Relaxed point defects in Ag2ZnC2O6 (R-3)

Each is one defect in a periodic cell, named by the atoms that it adds and removes. Nearby atoms may have rearranged, and its site needn't be the most stable one. Unless it was free, the lattice is the bulk crystal's, which may come from another functional.

Ge in place of one O atom (Ag12C12GeO35Zn6, charge -2), loosely relaxed in r2SCAN:
66
Lattice="-2.4771 -7.1509 5.7368 -7.4314 1.4302 5.7368 -7.4314 -1.4302 -5.7368" pbc="T T T"
Zn -7.498 -1.374 -5.457
Ag -7.433 -1.463 -2.251
O -5.256 -1.634 -1.396
O -10.766 -3.969 -1.277
O -5.863 -3.779 -1.262
O -8.704 -3.15 -1.296
C -9.98 -2.945 -1.269
O -10.454 -1.745 -1.296
C -4.941 -2.879 -1.234
Zn -7.482 -4.284 -0.036
Zn -12.321 -4.385 0.07
O -6.671 -0.505 0.743
O -8.718 -1.37 0.818
C -7.444 -1.504 0.875
O -6.969 -2.697 1.126
O -3.783 -1.215 1.12
O -6.183 -5.489 1.16
O -9.118 -4.763 1.244
O -2.066 -2.647 1.237
O -4.098 -4.679 1.313
O -11.867 -2.702 1.289
C -2.525 -1.44 1.278
O -11.397 -0.517 1.308
C -9.99 -5.712 1.364
O -11.249 -5.436 1.394
C -12.277 -1.481 1.353
O -9.615 -6.929 1.54
O -13.509 -1.195 1.53
O -1.718 -0.469 1.568
Ag -7.428 -7.153 2.288
Ag -14.916 -2.864 2.376
Ag -12.657 -7.164 2.454
Ag -9.718 -2.733 2.507
Ag -5.001 -2.717 2.459
Ag -10.054 -0.036 3.128
Ag -7.413 -4.403 3.164
Ag -12.41 -4.201 3.312
Ag -2.443 -4.557 3.37
Ag -5.184 0.176 3.627
Ge -7.915 0.078 4.193
O -10.823 -6.645 4.333
O -8.69 -5.983 4.352
C -9.944 -5.702 4.4
O -10.336 -4.469 4.433
O -15.164 -4.407 4.421
O -5.468 -4.396 4.404
O -5.811 -6.604 4.452
O -13.508 -5.914 4.474
C -7.318 -1.742 4.508
C -5.022 -5.596 4.609
O -6.045 -1.89 4.629
O -11.14 -1.78 4.583
O -8.119 -2.728 4.699
C -14.742 -5.597 4.758
O -3.791 -5.711 4.93
O -15.493 -6.436 5.301
Zn -7.392 -7.163 5.614
Zn -12.363 -7.141 5.664
Zn -9.918 -2.873 5.764
O -6.994 -5.46 6.674
O -11.842 -5.43 6.74
C -12.329 -4.257 6.874
C -7.43 -4.271 6.857
O -8.705 -4.044 6.943
O -6.594 -3.31 7.043
Ag -9.657 -5.804 7.972

Ge in place of one O atom (Ag12C12GeO35Zn6), loosely relaxed in r2SCAN:
66
Lattice="-2.4771 -7.1509 5.7368 -7.4314 1.4302 5.7368 -7.4314 -1.4302 -5.7368" pbc="T T T"
Ag -7.376 -1.485 -2.143
O -10.826 -3.912 -1.295
O -5.681 -3.763 -1.253
O -8.734 -3.143 -1.306
C -10.002 -2.914 -1.284
C -4.819 -2.814 -1.28
O -10.453 -1.702 -1.318
O -5.193 -1.581 -1.317
Zn -7.423 -4.241 -0.094
Zn -4.913 -0.001 0.045
Zn -10.026 -8.422 0.452
O -8.705 -1.297 0.941
C -7.43 -1.479 0.994
O -6.629 -0.478 1.015
O -6.244 -5.516 1.112
O -6.964 -2.683 1.101
O -12.01 -2.602 1.091
O -2.039 -2.624 1.125
O -9.05 -4.642 1.222
O -11.422 -0.443 1.233
C -9.915 -5.593 1.307
O -11.176 -5.33 1.346
C -12.337 -1.373 1.28
C -2.528 -1.445 1.328
O -3.794 -1.233 1.304
O -9.498 -6.809 1.44
O -13.541 -1.034 1.582
O -1.712 -0.475 1.613
Ag -14.868 -2.833 2.317
Ag -7.403 -7.158 2.417
Ag -12.455 -7.069 2.395
Ag -4.973 -2.961 2.389
Ag -9.874 -2.764 2.375
Ag -7.389 -4.459 3.137
Ag -9.945 0.066 3.098
Ag -12.341 -4.175 3.257
Ag -2.489 -4.459 3.38
Ag -5.207 0.12 3.686
O -10.753 -6.681 4.348
O -15.129 -4.341 4.347
O -6.15 -1.92 4.271
O -13.512 -5.894 4.385
O -10.317 -4.496 4.446
C -7.433 -1.767 4.437
O -10.977 -1.657 4.39
Ge -7.822 0.133 4.376
O -8.631 -5.971 4.506
C -9.894 -5.715 4.458
C -14.759 -5.581 4.49
O -5.589 -4.519 4.623
O -8.203 -2.753 4.588
O -5.696 -6.749 4.68
O -15.652 -6.475 4.668
C -4.998 -5.66 4.759
O -3.736 -5.685 4.938
Zn -12.376 -7.181 5.567
Zn -9.936 -2.905 5.742
Zn -4.962 -2.922 5.729
O -11.932 -5.475 6.66
C -12.4 -4.291 6.774
O -11.577 -3.295 6.894
C -7.506 -4.313 7.009
O -6.66 -3.342 6.97
O -7.106 -5.537 7.076
O -8.783 -4.064 7.065
Ag -10.025 -5.816 7.971

Ge in place of one O atom (Ag12C12GeO35Zn6, charge +2), loosely relaxed in r2SCAN:
66
Lattice="-2.4771 -7.1509 5.7368 -7.4314 1.4302 5.7368 -7.4314 -1.4302 -5.7368" pbc="T T T"
Zn -7.343 -1.382 -4.599
Ag -7.552 -1.375 -1.822
O -10.825 -3.953 -1.374
O -8.692 -3.27 -1.388
C -9.959 -2.991 -1.302
C -4.942 -2.833 -1.263
O -5.368 -1.612 -1.348
O -5.782 -3.808 -1.189
O -10.359 -1.771 -1.23
Zn -10.064 -0.097 -0.056
Zn -4.954 -0.031 -0.101
Zn -7.449 -4.256 -0.018
Zn -12.241 -4.303 0.052
O -9.099 -4.631 1.047
O -6.616 -0.462 1.01
O -6.253 -5.442 1.095
C -7.465 -1.42 1.114
O -8.738 -1.161 1.131
O -11.127 -5.54 1.214
O -2.057 -2.635 1.199
O -3.806 -1.234 1.229
C -9.851 -5.644 1.251
O -11.853 -2.729 1.325
O -7.067 -2.639 1.28
C -2.535 -1.451 1.298
O -11.587 -0.502 1.324
C -12.346 -1.546 1.386
O -1.744 -0.45 1.538
O -9.302 -6.772 1.579
O -13.624 -1.418 1.58
Ag -12.467 -7.007 2.398
Ag -9.735 -2.891 2.433
Ag -5.046 -2.918 2.373
Ag -7.193 -7.022 2.526
Ag -14.984 -3.142 2.501
Ag -9.821 -0.071 3.1
Ag -4.863 0 3.093
Ag -2.648 -4.472 3.21
Ag -12.58 -4.361 3.469
Ag -7.331 -4.121 3.567
Ge -7.519 0.962 4.053
O -10.844 -6.486 4.302
C -9.926 -5.573 4.345
O -10.295 -4.325 4.27
O -13.867 -6.212 4.446
O -8.672 -5.875 4.406
O -11.102 -1.613 4.417
O -5.684 -6.898 4.509
O -15.564 -4.762 4.525
O -5.179 -4.714 4.546
O -8.249 -1.878 4.458
O -6.055 -1.441 4.586
C -7.273 -1.089 4.592
C -15.097 -5.925 4.657
C -4.856 -5.934 4.69
O -15.901 -6.957 5.013
O -3.585 -6.222 4.983
Zn -9.964 -2.732 5.641
O -12.009 -5.463 6.563
O -8.641 -3.995 6.588
C -12.424 -4.257 6.729
C -7.386 -4.275 6.693
O -7.006 -5.509 6.785
O -6.526 -3.318 6.796
O -11.555 -3.303 6.887
Ag -9.927 -5.573 7.536

Ge in place of one O atom (Ag12C12GeO35Zn6, charge +4), loosely relaxed in r2SCAN:
66
Lattice="-2.4771 -7.1509 5.7368 -7.4314 1.4302 5.7368 -7.4314 -1.4302 -5.7368" pbc="T T T"
Zn -6.917 -1.355 -4.374
Ag -7.462 -1.425 -1.743
O -10.915 -3.815 -1.472
O -8.739 -3.238 -1.431
C -10 -2.907 -1.408
O -10.331 -1.653 -1.409
O -5.268 -1.597 -1.277
O -5.72 -3.801 -1.186
C -4.872 -2.841 -1.227
O -8.202 -6.087 -1.144
Zn -7.481 -4.273 -0.054
Zn -9.978 -0.097 -0.068
Zn -12.178 -4.415 0.132
O -1.17 -0.55 0.434
C -2.179 -1.439 0.811
O -6.331 -5.535 1.039
O -9.203 -4.633 1.022
O -11.676 -2.777 1.112
O -8.597 -1.218 1.145
O -3.31 -0.951 1.072
C -7.342 -1.508 1.2
O -6.445 -0.558 1.248
O -11.171 -5.657 1.293
O -6.948 -2.735 1.287
C -12.17 -1.629 1.34
O -11.427 -0.565 1.301
C -9.888 -5.659 1.352
O -13.417 -1.524 1.665
O -9.286 -6.697 1.849
Ag -4.775 -2.607 2.183
Ag -12.327 -7.325 2.342
Ag -7.092 -7.27 2.508
Ag -9.79 -2.9 2.462
Ag -14.879 -3.079 2.581
Ag -7.546 -4.543 3.034
Ag -2.522 -4.222 3.043
Ag -9.705 -0.144 3.198
Ag -4.957 0.144 3.18
Ag -12.685 -4.578 3.602
O -10.436 -4.414 4.345
O -10.897 -6.596 4.422
O -5.826 -6.476 4.4
O -14.139 -6.33 4.459
C -10.015 -5.642 4.477
C -5.157 -5.392 4.501
O -5.658 -4.224 4.496
O -8.247 -2.422 4.456
O -11.021 -1.637 4.47
O -8.763 -5.882 4.591
O -3.837 -5.467 4.604
C -15.293 -5.865 4.704
C -7.243 -1.863 4.688
O -6.235 -1.289 4.813
O -16.261 -6.777 5.097
Zn -7.431 -7.072 5.65
Zn -10.112 -2.98 5.747
O -12.023 -5.493 6.678
O -9.276 -1.219 6.667
C -12.488 -4.296 6.78
O -7.005 -5.504 6.925
C -7.452 -4.292 6.885
O -8.743 -4.08 6.915
O -6.639 -3.291 6.878
O -11.666 -3.305 6.955
Ag -9.983 -5.818 7.748
Ge -10.579 -5.746 10.128

Ge in place of one O atom (Ag12C12GeO35Zn6, charge -1, atomic moments summing to 0.7 μB), loosely relaxed in r2SCAN:
66
Lattice="-2.4771 -7.1509 5.7368 -7.4314 1.4302 5.7368 -7.4314 -1.4302 -5.7368" pbc="T T T"
Ag -7.402 -1.465 -2.178
O -5.224 -1.601 -1.352
O -10.795 -3.932 -1.295
O -8.727 -3.124 -1.29
C -10.001 -2.914 -1.273
C -4.866 -2.837 -1.264
O -10.474 -1.711 -1.296
O -5.747 -3.771 -1.238
Zn -7.464 -4.263 -0.077
Zn -9.976 -8.443 0.388
C -7.453 -1.49 0.933
O -8.73 -1.318 0.912
O -6.662 -0.492 0.858
O -6.221 -5.505 1.124
O -6.99 -2.693 1.108
O -9.091 -4.706 1.225
O -11.951 -2.645 1.157
O -2.067 -2.638 1.192
O -3.797 -1.21 1.232
C -9.975 -5.639 1.346
C -12.3 -1.417 1.332
C -2.532 -1.438 1.316
O -11.383 -0.49 1.318
O -11.231 -5.356 1.351
O -9.602 -6.855 1.557
O -13.51 -1.092 1.596
O -1.714 -0.474 1.602
Ag -7.424 -7.166 2.329
Ag -14.891 -2.838 2.345
Ag -12.534 -7.097 2.418
Ag -4.992 -2.887 2.389
Ag -9.814 -2.758 2.425
Ag -7.383 -4.46 3.139
Ag -9.916 0.06 3.144
Ag -12.408 -4.175 3.25
Ag -2.473 -4.5 3.361
Ag -5.192 0.195 3.549
O -6.113 -1.974 4.332
Ge -7.795 0.145 4.319
O -10.8 -6.661 4.355
O -8.676 -5.962 4.435
O -13.507 -5.897 4.413
C -9.938 -5.7 4.434
O -10.354 -4.478 4.435
O -15.156 -4.378 4.367
C -7.385 -1.751 4.393
O -11.036 -1.695 4.448
O -5.537 -4.493 4.547
O -8.214 -2.711 4.541
O -5.714 -6.719 4.612
C -14.743 -5.582 4.678
C -4.988 -5.649 4.716
O -3.732 -5.695 4.941
O -15.514 -6.435 5.178
Zn -12.394 -7.163 5.616
Zn -7.397 -7.147 5.689
Zn -9.934 -2.867 5.72
Zn -4.938 -2.908 5.722
O -11.903 -5.467 6.717
C -12.372 -4.282 6.813
O -7.056 -5.486 6.885
C -7.475 -4.27 6.893
O -11.554 -3.283 6.944
O -6.642 -3.29 6.931
O -8.752 -4.036 6.954
Ag -9.843 -5.777 7.936

Ge in place of one O atom (Ag12C12GeO35Zn6, charge +1, atomic moments summing to 0.7 μB), loosely relaxed in r2SCAN:
66
Lattice="-2.4771 -7.1509 5.7368 -7.4314 1.4302 5.7368 -7.4314 -1.4302 -5.7368" pbc="T T T"
Ag -7.385 -1.481 -2.24
O -10.822 -3.882 -1.324
O -5.728 -3.773 -1.27
O -8.725 -3.111 -1.31
C -9.995 -2.887 -1.299
C -4.861 -2.828 -1.283
O -10.449 -1.673 -1.325
O -5.227 -1.591 -1.311
Zn -7.435 -4.229 -0.072
Zn -9.909 -0.043 -0.128
Zn -4.904 0.003 0.034
Zn -9.92 -8.313 0.326
O -6.243 -5.498 1.143
O -6.96 -2.669 1.119
O -12.022 -2.609 1.091
C -7.418 -1.465 1.076
O -8.692 -1.253 1.058
O -6.589 -0.476 1.134
O -9.066 -4.601 1.24
C -12.389 -1.387 1.203
C -2.454 -1.403 1.205
O -11.49 -0.445 1.24
C -9.921 -5.559 1.324
O -11.187 -5.325 1.341
O -3.722 -1.206 1.268
O -13.639 -1.084 1.347
O -1.629 -0.42 1.423
O -9.502 -6.773 1.475
Ag -4.937 -2.904 2.347
Ag -7.436 -7.167 2.405
Ag -12.417 -7.101 2.417
Ag -14.896 -2.848 2.371
Ag -9.948 -2.766 2.386
Ag -10.045 0.066 3.125
Ag -7.385 -4.494 3.15
Ag -2.48 -4.37 3.342
Ag -12.377 -4.234 3.296
Ag -5.178 0.106 3.58
O -6.143 -1.923 4.3
Ge -7.878 0.074 4.255
O -10.757 -6.724 4.427
C -7.426 -1.818 4.428
O -11.018 -1.679 4.388
O -13.56 -5.912 4.462
C -9.914 -5.742 4.527
O -10.363 -4.533 4.53
O -15.215 -4.399 4.457
O -5.666 -6.758 4.628
O -8.644 -5.972 4.559
C -14.807 -5.621 4.582
O -5.524 -4.531 4.584
O -8.201 -2.795 4.577
C -4.951 -5.676 4.706
O -15.669 -6.563 4.757
O -3.675 -5.719 4.859
Zn -9.944 -2.91 5.739
Zn -4.934 -2.918 5.725
O -9.394 -1.148 6.711
O -11.982 -5.522 6.842
C -12.407 -4.304 6.863
O -11.553 -3.333 6.947
C -7.463 -4.288 7.019
O -6.614 -3.323 6.975
O -7.079 -5.52 7.077
O -8.737 -4.02 7.089
Ag -9.951 -5.75 7.941

Ge in place of one O atom (Ag12C12GeO35Zn6, charge +3, atomic moments summing to 0.7 μB), loosely relaxed in r2SCAN:
66
Lattice="-2.4771 -7.1509 5.7368 -7.4314 1.4302 5.7368 -7.4314 -1.4302 -5.7368" pbc="T T T"
Zn -7.351 -1.455 -4.461
Ag -7.56 -1.354 -1.742
O -10.824 -3.937 -1.365
O -8.69 -3.258 -1.389
C -9.958 -2.977 -1.289
O -5.37 -1.586 -1.339
O -5.79 -3.782 -1.166
C -4.948 -2.811 -1.242
O -10.349 -1.755 -1.202
Zn -7.445 -4.248 -0.023
Zn -10.075 -0.087 -0.011
Zn -12.195 -4.37 0.071
O -9.079 -4.669 1.045
O -6.273 -5.435 1.12
O -2.03 -2.602 1.147
O -6.574 -0.477 1.147
C -9.816 -5.7 1.219
O -11.093 -5.605 1.217
C -7.461 -1.416 1.205
C -2.544 -1.432 1.225
O -3.82 -1.246 1.178
O -8.724 -1.124 1.217
O -11.827 -2.764 1.297
O -7.091 -2.647 1.324
C -12.342 -1.591 1.348
O -11.612 -0.531 1.311
O -1.784 -0.393 1.405
O -9.244 -6.837 1.464
O -13.63 -1.497 1.5
Ag -12.458 -6.988 2.438
Ag -9.764 -2.93 2.424
Ag -5.038 -2.888 2.387
Ag -7.207 -7.09 2.521
Ag -14.982 -3.157 2.511
Ag -4.781 0.007 3.08
Ag -2.637 -4.427 3.18
Ag -9.852 -0.087 3.153
Ag -7.369 -4.23 3.416
Ag -12.563 -4.326 3.482
O -10.305 -4.318 4.318
O -10.866 -6.478 4.381
O -8.693 -5.88 4.449
C -9.944 -5.567 4.401
O -15.544 -4.759 4.435
O -8.276 -1.921 4.415
O -11.11 -1.603 4.445
O -5.67 -6.85 4.49
O -13.804 -6.161 4.475
O -5.26 -4.643 4.515
O -6.058 -1.422 4.55
C -7.272 -1.22 4.542
C -15.056 -5.911 4.582
C -4.883 -5.849 4.616
O -15.847 -6.98 4.843
O -3.575 -6.066 4.822
Zn -7.423 -7.155 5.645
Zn -10.023 -2.755 5.692
O -12.049 -5.498 6.747
C -7.38 -4.248 6.698
O -8.645 -3.958 6.662
O -6.525 -3.289 6.734
O -7.006 -5.483 6.792
C -12.449 -4.273 6.819
O -11.566 -3.325 6.952
Ag -9.896 -5.603 7.483
Ge -10.053 -6.113 9.816

P in place of one O atom (Ag12C12O35PZn6, charge -1), loosely relaxed in r2SCAN:
66
Lattice="-2.4771 -7.1509 5.7368 -7.4314 1.4302 5.7368 -7.4314 -1.4302 -5.7368" pbc="T T T"
Zn -7.476 -1.397 -5.567
Ag -7.424 -1.45 -2.294
O -5.271 -1.652 -1.364
O -10.789 -3.89 -1.284
O -8.705 -3.114 -1.276
C -9.976 -2.888 -1.266
O -10.425 -1.673 -1.302
O -5.872 -3.805 -1.249
C -4.956 -2.899 -1.236
Zn -4.92 -0.022 -0.074
Zn -12.354 -4.343 0.042
Zn -7.475 -4.28 -0.016
O -6.66 -0.506 0.821
C -7.452 -1.495 0.949
O -8.726 -1.331 0.925
O -6.178 -5.492 1.197
O -9.099 -4.751 1.23
O -6.991 -2.696 1.175
O -2.042 -2.661 1.208
C -2.491 -1.45 1.238
O -3.756 -1.221 1.157
C -9.971 -5.704 1.303
O -11.232 -5.428 1.328
O -11.912 -2.678 1.266
C -12.319 -1.455 1.331
O -9.592 -6.925 1.439
O -13.567 -1.174 1.433
O -11.431 -0.5 1.367
O -1.663 -0.475 1.433
Ag -7.442 -7.134 2.315
Ag -14.9 -2.878 2.412
Ag -4.985 -2.773 2.439
Ag -12.516 -7.16 2.451
Ag -9.788 -2.787 2.464
Ag -7.423 -4.377 3.208
Ag -12.388 -4.231 3.298
Ag -10.062 -0.056 3.282
Ag -2.457 -4.45 3.366
Ag -5.141 0.142 3.576
P -7.896 0.065 4.126
O -10.801 -6.657 4.378
O -8.666 -5.988 4.395
C -9.925 -5.711 4.439
C -7.347 -1.619 4.446
O -5.817 -6.62 4.49
O -13.494 -5.89 4.508
O -10.319 -4.479 4.464
O -15.202 -4.435 4.46
O -5.459 -4.416 4.46
O -11.147 -1.807 4.537
C -5.006 -5.622 4.605
O -8.192 -2.572 4.605
O -6.084 -1.83 4.562
C -14.753 -5.631 4.723
O -3.754 -5.775 4.809
O -15.512 -6.55 5.128
Zn -12.37 -7.132 5.709
Zn -9.923 -2.882 5.765
O -11.861 -5.468 6.847
O -6.996 -5.51 6.84
C -12.331 -4.279 6.922
C -7.434 -4.303 6.902
O -8.716 -4.086 6.953
O -6.615 -3.32 6.995
O -11.514 -3.277 7.054
Ag -9.687 -5.79 8.02

P in place of one O atom (Ag12C12O35PZn6, charge +1), loosely relaxed in r2SCAN:
66
Lattice="-2.4771 -7.1509 5.7368 -7.4314 1.4302 5.7368 -7.4314 -1.4302 -5.7368" pbc="T T T"
Ag -7.388 -1.466 -2.233
O -10.856 -3.843 -1.272
O -8.767 -3.059 -1.273
C -10.032 -2.853 -1.259
C -4.849 -2.818 -1.274
O -10.494 -1.627 -1.296
O -5.221 -1.586 -1.346
O -5.706 -3.771 -1.238
Zn -7.432 -4.222 -0.063
Zn -4.912 0.001 0.027
Zn -10.059 -8.469 0.329
C -7.457 -1.451 1.03
O -6.64 -0.471 0.989
O -7.02 -2.666 1.136
O -2.017 -2.669 1.135
O -8.734 -1.236 1.053
O -6.247 -5.488 1.154
O -9.053 -4.692 1.225
O -12.003 -2.638 1.167
C -2.516 -1.481 1.244
O -3.778 -1.277 1.206
O -9.475 -6.875 1.338
C -9.902 -5.66 1.27
O -11.17 -5.417 1.329
C -12.362 -1.403 1.286
O -11.454 -0.471 1.316
O -13.607 -1.087 1.421
O -1.704 -0.487 1.457
Ag -7.415 -7.162 2.406
Ag -12.443 -7.124 2.429
Ag -14.86 -2.857 2.367
Ag -4.991 -2.924 2.353
Ag -9.89 -2.817 2.359
Ag -7.394 -4.44 3.177
Ag -12.304 -4.193 3.273
Ag -9.91 0.021 3.257
Ag -2.477 -4.349 3.375
Ag -5.277 0.106 4.086
P -7.707 0.096 4.218
O -6.118 -1.908 4.296
O -10.748 -6.674 4.4
O -13.503 -5.871 4.438
O -15.139 -4.325 4.372
O -11.003 -1.665 4.418
C -7.4 -1.665 4.365
O -8.623 -5.965 4.496
C -9.886 -5.711 4.493
C -14.744 -5.553 4.495
O -10.307 -4.488 4.51
O -8.25 -2.576 4.469
O -5.711 -6.74 4.567
O -15.658 -6.453 4.61
O -5.51 -4.52 4.572
C -4.963 -5.684 4.657
O -3.694 -5.779 4.785
Zn -12.36 -7.142 5.641
Zn -4.943 -2.972 5.782
Zn -9.946 -2.91 5.77
O -11.97 -5.498 6.814
C -12.41 -4.289 6.864
O -6.66 -3.323 6.908
O -7.049 -5.531 7.022
C -7.475 -4.321 6.966
O -8.758 -4.09 7.045
O -11.561 -3.318 6.968
Ag -9.983 -5.809 7.973

P in place of one O atom (Ag12C12O35PZn6, atomic moments summing to 0.7 μB), loosely relaxed in r2SCAN:
66
Lattice="-2.4771 -7.1509 5.7368 -7.4314 1.4302 5.7368 -7.4314 -1.4302 -5.7368" pbc="T T T"
Ag -7.415 -1.457 -2.268
O -5.253 -1.613 -1.359
O -10.807 -3.874 -1.294
O -8.715 -3.102 -1.262
C -9.985 -2.878 -1.265
C -4.897 -2.849 -1.254
O -10.44 -1.663 -1.306
O -5.774 -3.785 -1.226
Zn -12.359 -4.36 0.022
Zn -7.455 -4.267 -0.042
Zn -9.945 -8.494 0.236
O -6.631 -0.507 0.925
C -7.451 -1.483 1.01
O -8.723 -1.277 1.003
O -6.221 -5.491 1.181
O -9.082 -4.73 1.223
O -11.937 -2.662 1.207
O -7.013 -2.695 1.184
O -2.032 -2.655 1.181
C -2.489 -1.447 1.248
O -3.755 -1.22 1.195
C -9.947 -5.682 1.297
O -11.21 -5.418 1.318
C -12.326 -1.436 1.292
O -11.432 -0.488 1.335
O -9.555 -6.903 1.436
O -13.573 -1.146 1.406
O -1.658 -0.47 1.437
Ag -7.435 -7.15 2.349
Ag -12.461 -7.14 2.43
Ag -14.871 -2.862 2.392
Ag -9.836 -2.817 2.413
Ag -4.977 -2.827 2.393
Ag -7.405 -4.404 3.199
Ag -9.966 -0.013 3.235
Ag -12.368 -4.215 3.285
Ag -2.461 -4.396 3.353
Ag -5.187 0.131 3.565
P -7.843 0.059 4.177
O -10.769 -6.665 4.408
O -15.188 -4.406 4.423
O -6.116 -1.88 4.445
C -7.383 -1.652 4.415
O -5.74 -6.704 4.529
O -8.645 -5.955 4.468
O -13.507 -5.889 4.475
C -9.91 -5.702 4.481
O -10.328 -4.478 4.492
O -5.488 -4.485 4.529
O -8.242 -2.579 4.544
O -11.063 -1.708 4.471
C -4.97 -5.663 4.632
C -14.765 -5.618 4.634
O -3.704 -5.774 4.787
O -15.577 -6.546 4.932
Zn -12.382 -7.154 5.654
Zn -7.388 -7.151 5.692
Zn -9.945 -2.885 5.767
O -11.932 -5.492 6.855
C -12.379 -4.288 6.902
O -7.054 -5.536 6.979
C -7.465 -4.313 6.955
O -8.745 -4.076 7.013
O -11.547 -3.298 7.008
O -6.631 -3.338 6.954
Ag -9.851 -5.798 7.965

B in place of one C atom (Ag12BC11O36Zn6, charge -1), loosely relaxed in r2SCAN:
66
Lattice="-2.4771 -7.1509 5.7368 -7.4314 1.4302 5.7368 -7.4314 -1.4302 -5.7368" pbc="T T T"
Ag -7.439 -1.433 -2.394
O -10.792 -3.849 -1.283
O -5.8 -3.816 -1.261
O -10.369 -1.651 -1.278
O -5.376 -1.622 -1.269
O -8.675 -3.11 -1.242
C -9.943 -2.872 -1.245
C -4.948 -2.84 -1.231
Zn -7.411 -4.238 0.04
Zn -14.855 -0.01 0.009
Zn -9.875 -0.043 0.017
O -9.504 -6.978 1.244
C -9.936 -5.76 1.187
O -11.21 -5.53 1.205
O -6.207 -5.494 1.203
O -9.103 -4.783 1.186
C -12.399 -1.431 1.22
C -2.449 -1.43 1.222
O -3.708 -1.179 1.193
O -11.575 -0.441 1.201
O -7.077 -2.758 1.324
O -2.035 -2.655 1.267
O -11.96 -2.648 1.254
B -7.426 -1.423 1.281
O -13.672 -1.207 1.273
O -8.761 -1.07 1.31
O -6.445 -0.45 1.317
O -1.594 -0.459 1.284
Ag -9.851 -2.846 2.335
Ag -4.993 -2.813 2.34
Ag -12.423 -7.169 2.441
Ag -7.416 -7.131 2.413
Ag -14.868 -2.861 2.463
Ag -12.374 -4.285 3.325
Ag -2.468 -4.326 3.335
Ag -7.424 -4.226 3.274
Ag -9.853 -0.016 3.272
Ag -5.017 -0.028 3.277
O -8.62 -5.927 4.446
O -15.696 -6.691 4.519
O -10.737 -6.666 4.459
O -5.81 -6.732 4.475
O -13.57 -5.979 4.504
O -3.693 -5.992 4.472
C -4.968 -5.752 4.507
C -14.839 -5.725 4.538
C -9.891 -5.691 4.476
O -15.249 -4.497 4.516
O -10.313 -4.467 4.455
O -5.387 -4.533 4.506
O -11.114 -1.652 4.502
O -8.262 -2.415 4.594
O -6.158 -1.661 4.6
C -7.427 -1.432 4.626
O -7.867 -0.22 4.6
Zn -4.955 -2.882 5.744
Zn -9.912 -2.842 5.735
Zn -7.486 -7.139 5.752
O -11.921 -5.481 6.912
O -6.973 -5.471 6.911
C -12.368 -4.277 6.913
C -7.414 -4.263 6.95
O -8.685 -4.028 6.995
O -11.532 -3.285 6.953
O -6.571 -3.282 7.016
Ag -9.903 -5.767 8.085

B in place of one C atom (Ag12BC11O36Zn6, charge +1), loosely relaxed in r2SCAN:
66
Lattice="-2.4771 -7.1509 5.7368 -7.4314 1.4302 5.7368 -7.4314 -1.4302 -5.7368" pbc="T T T"
Ag -7.417 -1.416 -2.415
O -10.774 -3.854 -1.293
O -5.77 -3.844 -1.268
O -8.651 -3.124 -1.267
C -9.919 -2.88 -1.232
C -4.93 -2.856 -1.244
O -10.344 -1.661 -1.209
O -5.376 -1.648 -1.198
Zn -7.409 -4.256 0.023
Zn -9.88 -0.051 0.012
Zn -5.004 -0.009 0.018
O -9.515 -6.925 1.158
C -9.955 -5.715 1.179
O -11.229 -5.485 1.246
O -6.217 -5.501 1.232
O -9.119 -4.731 1.205
O -11.981 -2.616 1.187
O -2.05 -2.619 1.202
C -12.412 -1.403 1.205
C -2.476 -1.402 1.2
O -3.743 -1.152 1.249
O -11.583 -0.411 1.185
O -1.631 -0.417 1.228
O -7.07 -2.719 1.305
O -13.683 -1.159 1.308
B -7.463 -1.408 1.353
O -6.518 -0.404 1.366
O -8.809 -1.095 1.484
Ag -5.013 -2.855 2.301
Ag -12.43 -7.2 2.424
Ag -7.47 -7.168 2.386
Ag -14.861 -2.868 2.419
Ag -9.926 -2.909 2.37
Ag -9.822 0.078 3.245
Ag -12.355 -4.267 3.328
Ag -7.415 -4.236 3.291
Ag -2.432 -4.223 3.317
Ag -4.963 0.014 3.334
O -3.653 -6.022 4.302
O -5.76 -6.781 4.413
O -13.566 -5.995 4.393
O -8.596 -5.977 4.417
C -4.927 -5.782 4.425
O -11.092 -1.658 4.404
O -15.69 -6.701 4.486
O -10.709 -6.72 4.508
C -14.832 -5.731 4.493
C -9.87 -5.735 4.495
O -5.362 -4.579 4.499
O -15.24 -4.509 4.528
O -10.294 -4.516 4.491
O -6.149 -1.704 4.483
O -8.256 -2.442 4.571
C -7.417 -1.46 4.577
O -7.843 -0.245 4.584
Zn -4.965 -2.873 5.72
Zn -9.909 -2.843 5.723
O -11.916 -5.478 6.851
O -6.992 -5.47 6.859
C -12.379 -4.28 6.894
C -7.428 -4.266 6.944
O -11.554 -3.276 6.933
O -6.595 -3.277 6.977
O -8.701 -4.031 7.07
Ag -9.891 -5.779 8.073
Zn -9.906 -5.718 11.461
